Relaxed structures from a DFT study of the Ru vacancy on Ru/Si-terminated CsCl-type RuSi(110)

They can include metastable forms and reference structures, such as a clean host or a free molecule. Learned potentials proposed many of the starting structures, and made any amorphous part.

A slab (Ru39Si40), relaxed in r2SCAN with the first 32 atoms held:
79
Lattice="5.8275 -8.2413 0 5.8275 8.2413 0 0 0 23" pbc="T T F"
Si 4.371 -6.181 6.5
Ru 2.914 -4.121 6.5
Ru 5.828 -4.121 6.5
Si 1.457 -2.06 6.5
Si 4.371 -2.06 6.5
Si 7.284 -2.06 6.5
Ru 0 0 6.5
Ru 2.914 0 6.5
Ru 5.828 0 6.5
Ru 8.741 0 6.5
Si 1.457 2.06 6.5
Si 4.371 2.06 6.5
Si 7.284 2.06 6.5
Ru 2.914 4.121 6.5
Ru 5.828 4.121 6.5
Si 4.371 6.181 6.5
Ru 5.827 -6.181 8.56
Si 4.371 -4.121 8.56
Si 7.284 -4.121 8.56
Ru 2.914 -2.06 8.56
Ru 5.828 -2.06 8.56
Ru 8.741 -2.06 8.56
Si 1.457 0 8.56
Si 4.371 0 8.56
Si 7.284 0 8.56
Si 10.198 0 8.56
Ru 2.914 2.06 8.56
Ru 5.828 2.06 8.56
Ru 8.741 2.06 8.56
Si 4.371 4.121 8.56
Si 7.284 4.121 8.56
Ru 5.828 6.181 8.56
Ru 2.914 -4.121 10.607
Ru 5.828 -4.138 10.605
Si 4.372 -2.064 10.611
Si 7.283 -2.064 10.611
Si 1.458 -2.039 10.617
Si 10.197 -2.039 10.617
Ru 0 0 10.563
Ru 2.926 0 10.594
Ru 5.828 0 10.606
Ru 8.729 0 10.594
Si 1.458 2.039 10.617
Si 10.197 2.039 10.617
Si 4.372 2.064 10.611
Si 7.283 2.064 10.611
Ru 2.914 4.121 10.607
Ru 5.827 4.138 10.605
Ru 5.828 -6.256 12.634
Ru 5.827 -2.082 12.621
Ru 2.912 -2.045 12.621
Ru 8.744 -2.044 12.621
Ru 2.912 2.045 12.621
Ru 8.744 2.045 12.621
Ru 5.828 2.082 12.621
Ru 5.828 6.256 12.634
Si 4.369 -4.123 12.722
Si 7.286 -4.123 12.722
Si 4.362 0 12.705
Si 7.293 0 12.705
Si 4.369 4.123 12.722
Si 7.286 4.123 12.722
Si 1.388 0 12.887
Si 10.267 0 12.887
Ru 5.828 -4.207 14.642
Ru 2.914 -4.121 14.643
Ru 5.827 0 14.616
Ru 2.914 4.121 14.643
Ru 5.828 4.207 14.642
Si 1.519 -2.041 14.715
Si 10.136 -2.04 14.715
Ru 2.947 0 14.674
Ru 8.707 0 14.675
Si 1.52 2.041 14.715
Si 10.136 2.041 14.715
Si 4.441 -2.105 14.808
Si 7.214 -2.105 14.808
Si 4.441 2.105 14.808
Si 7.214 2.105 14.808

A slab (Ru39Si40), relaxed in r2SCAN with the first 32 atoms held:
79
Lattice="5.8275 -8.2413 0 5.8275 8.2413 0 0 0 23" pbc="T T F"
Si 4.371 -6.181 6.5
Ru 2.914 -4.121 6.5
Ru 5.828 -4.121 6.5
Si 1.457 -2.06 6.5
Si 4.371 -2.06 6.5
Si 7.284 -2.06 6.5
Ru 0 0 6.5
Ru 2.914 0 6.5
Ru 5.828 0 6.5
Ru 8.741 0 6.5
Si 1.457 2.06 6.5
Si 4.371 2.06 6.5
Si 7.284 2.06 6.5
Ru 2.914 4.121 6.5
Ru 5.828 4.121 6.5
Si 4.371 6.181 6.5
Ru 5.827 -6.181 8.56
Si 4.371 -4.121 8.56
Si 7.284 -4.121 8.56
Ru 2.914 -2.06 8.56
Ru 5.828 -2.06 8.56
Ru 8.741 -2.06 8.56
Si 1.457 0 8.56
Si 4.371 0 8.56
Si 7.284 0 8.56
Si 10.198 0 8.56
Ru 2.914 2.06 8.56
Ru 5.828 2.06 8.56
Ru 8.741 2.06 8.56
Si 4.371 4.121 8.56
Si 7.284 4.121 8.56
Ru 5.828 6.181 8.56
Ru 5.863 -4.127 10.511
Ru 0.036 0.007 10.511
Si 7.251 -2.074 10.61
Ru 2.941 -0.015 10.597
Ru 5.82 -0.033 10.642
Ru 8.7 0.001 10.557
Si 1.497 2.06 10.566
Si 4.372 2.06 10.608
Si 10.156 2.06 10.637
Ru 2.941 4.136 10.597
Ru 8.7 4.12 10.557
Ru 5.82 4.153 10.642
Si 7.251 6.195 10.61
Si 4.373 -2.131 10.657
Si 10.201 -1.989 10.657
Si 7.334 2.06 10.669
Ru 5.898 -6.181 12.476
Ru 2.831 -2.059 12.624
Ru 8.659 -2.061 12.624
Ru 2.94 2.06 12.619
Ru 5.847 2.06 12.619
Si 7.305 -4.122 12.737
Ru 5.752 -2.246 12.689
Si 1.478 0.001 12.737
Si 4.364 -0.029 12.686
Si 7.35 0.031 12.728
Ru 8.801 2.06 12.698
Si 4.364 4.15 12.686
Si 7.35 4.09 12.728
Ru 5.752 6.367 12.69
Si 4.755 -4.299 13.534
Si 10.582 0.178 13.535
Ru 5.779 -0.072 14.598
Ru 2.92 0.019 14.644
Ru 2.92 4.101 14.644
Ru 5.779 4.193 14.598
Si 7.281 -6.181 14.727
Si 1.5 -2.053 14.724
Si 4.227 -2.069 14.722
Si 7.327 -2.068 14.724
Si 10.054 -2.052 14.722
Ru 8.642 0.01 14.803
Si 4.383 2.06 14.83
Si 7.024 2.06 14.771
Ru 8.642 4.11 14.803
Ru 4.925 -6.181 14.984
Si 8.864 2.06 16.253
